Relaxed crystal structures

Ca3SbBO3 (P63/mmc), relaxed in r2SCAN:
{"group": "P6_3/mmc", "cell": {"a": 5.132, "c": 12.779}, "sites": [["Ca", "2b", 0, 0, 0.25], ["Ca", "4f", "1/3", "2/3", 0.6135], ["Sb", "2a", 0, 0, 0], ["B", "2c", "1/3", "2/3", 0.25], ["O", "6h", 0.4879, 0.9758, 0.25]]}

LiCa2AuO4 (P4/mmm), relaxed in r2SCAN:
{"group": "P4/mmm", "cell": {"a": 5.57, "c": 3.174}, "sites": [["Li", "1a", 0, 0, 0], ["Ca", "2e", 0, 0.5, 0.5], ["Au", "1c", 0.5, 0.5, 0], ["O", "4j", 0.2473, 0.2473, 0]]}

NaCa2AuO4 (P4/m), relaxed in r2SCAN:
{"group": "P4/m", "cell": {"a": 5.796, "c": 3.223}, "sites": [["Au", "1a", 0, 0, 0], ["Na", "1c", 0.5, 0.5, 0], ["Ca", "2f", 0, 0.5, 0.5], ["O", "4j", 0.2726, 0.2101, 0]]}

Na2Ca2ThO5 (C2/m), relaxed in r2SCAN:
{"group": "C2/m", "cell": {"a": 11.391, "b": 3.531, "c": 8.396, "beta": 121.03}, "sites": [["Th", "2a", 0, 0, 0], ["Na", "4i", 0.1962, 0, 0.7964], ["Ca", "4i", 0.3981, 0, 0.5787], ["O", "4i", 0.586, 0, 0.9066], ["O", "4i", 0.1844, 0, 0.2993], ["O", "2c", 0, 0, 0.5]]}

Na2Ca2ThO5 (C2/m), relaxed in r2SCAN:
{"group": "C2/m", "cell": {"a": 11.324, "b": 3.529, "c": 16.753, "beta": 120.83}, "sites": [["Th", "4i", 0.1976, 0, 0.1479], ["Na", "4i", 0.3952, 0, 0.0536], ["Na", "4i", 1.0022, 0, 0.2555], ["Ca", "4i", 0.797, 0, 0.3574], ["Ca", "4i", 0.5969, 0, 0.4461], ["O", "2a", 0, 0, 0], ["O", "4i", 0.789, 0, 0.1063], ["O", "4i", 0.613, 0, 0.1963], ["O", "4i", 0.3809, 0, 0.2982], ["O", "4i", 0.2021, 0, 0.4044], ["O", "2c", 0, 0, 0.5]]}
